Monoclinic Ga2Ti2O7 from first principles

This crystal was built from In2Ti2O7 (C2/m; itself a constructed crystal) by replacing In by Ga.

How was it computed?
HSE06: hybrid DFT (VASP), gave the structure
r2SCAN: meta-GGA DFT (VASP), relaxed for itself
SevenNet-l3i5: machine-learned potential, relaxed for itself
mBJ: DFT with a model potential (VASP), at the HSE06 geometry

Computing times, on virtual CPUs of a shared Intel Xeon server
Method | k-points | One run
HSE06 (VASP) | 3×3×3 | 11 min on 16 CPUs
r2SCAN (VASP) | 5×5×5 | 5.1 min on 1 CPU
mBJ (VASP) | 5×5×5 | 21 min on 1 CPU
SCAN+rVV10 (VASP) | 5×5×5 | 3.2 min on 4 CPUs
DD-r2SCANH (VASP) | 3×3×3 | 6.6 min on 16 CPUs
HSE06+BSE (VASP) | 5×5×5 | 27 min on 16 CPUs
SevenNet-l3i5 | n/a | under 1 s on 1 CPU
One run is the wall time to compute the 11-atom cell from scratch, at fixed geometry with those k-points, plus any analysis of its bands, orbitals and charges, which differs between methods. One run of DD-r2SCANH (VASP) leaves out the run for its permittivity. Semilocal runs correct the energies, forces and stresses of HSE06 (VASP) for a coarse k-mesh, and a single run's time leaves them out. The time of a method with +BSE in its name includes its semilocal bands and screening, but not the run whose gap it borrows.

A machine-learned potential finds that this structure, once disturbed, distorts and gains at least 44 meV per atom. The HSE06 k-mesh is coarse, which can put its gap about 0.05 eV off.

Where are the atoms?
Monoclinic, C2/m (No. 12), with a = 6.291 Å, b = 8.381 Å, c = 5.134 Å, β = 103.0°
O 2c (0, 0, 1/2), 4i (0.559, 0, 0.257), 8j (0.217, 0.181, 0.197)
Ti 4i (0.248, 0, 0.393)
Ga 4g (0, 0.316, 0)

Ti has 5 O at 1.76 to 2.22 Å; Ga has 6 O at 1.88 to 2.24 Å.

What is known of its stability?
At 0 K, SevenNet-l3i5 finds it unstable, with imaginary vibration at the zone centre (down to 107i cm⁻¹).

What does the calculation predict?
Property | Method and value
Band gap (eV) | HSE06 gives 4.67, r2SCAN gives 3.37, mBJ gives 4.10
Formation energy (eV/atom) | HSE06 gives −2.580, r2SCAN gives −2.679, SevenNet-l3i5 gives −2.415
Volume per atom (Å³) | HSE06 gives 11.99, r2SCAN gives 12.04, SevenNet-l3i5 gives 12.40
Harmonic-mean electron mass (m_e) | r2SCAN gives 1.362, mBJ gives 1.727
Harmonic-mean hole mass (m_e) | r2SCAN gives 1.76, mBJ gives 2.07

In HSE06 the gap is indirect; the valence edge is mainly O p. Excitons were added by the Bethe-Salpeter equation (HSE06+BSE, in VASP), on r2SCAN bands moved rigidly to the gap of HSE06. In tests, such excitons' binding energies lay 10 to 90% above those of published calculations. The ions are held still. In a polar crystal their screening weakens the real binding, at times severalfold if it is well under 1 eV. The equation's k-mesh and limited bands can put its refractive index 5% off, or 10% near the absorption edge. HSE06's gap is often 1 to 3 eV too narrow in a wide-gap crystal, and about 1 eV in a thin film, which puts the excitons too low by as much, and an index up to 15% too high. In HSE06+BSE, the lowest direct exciton's binding energy is 0.93 eV, the lowest bright exciton's energy is 3.99 eV and the mean refractive index at 589 nm is 2.13. The binding energy counts from the smallest direct gap, and that exciton is bright.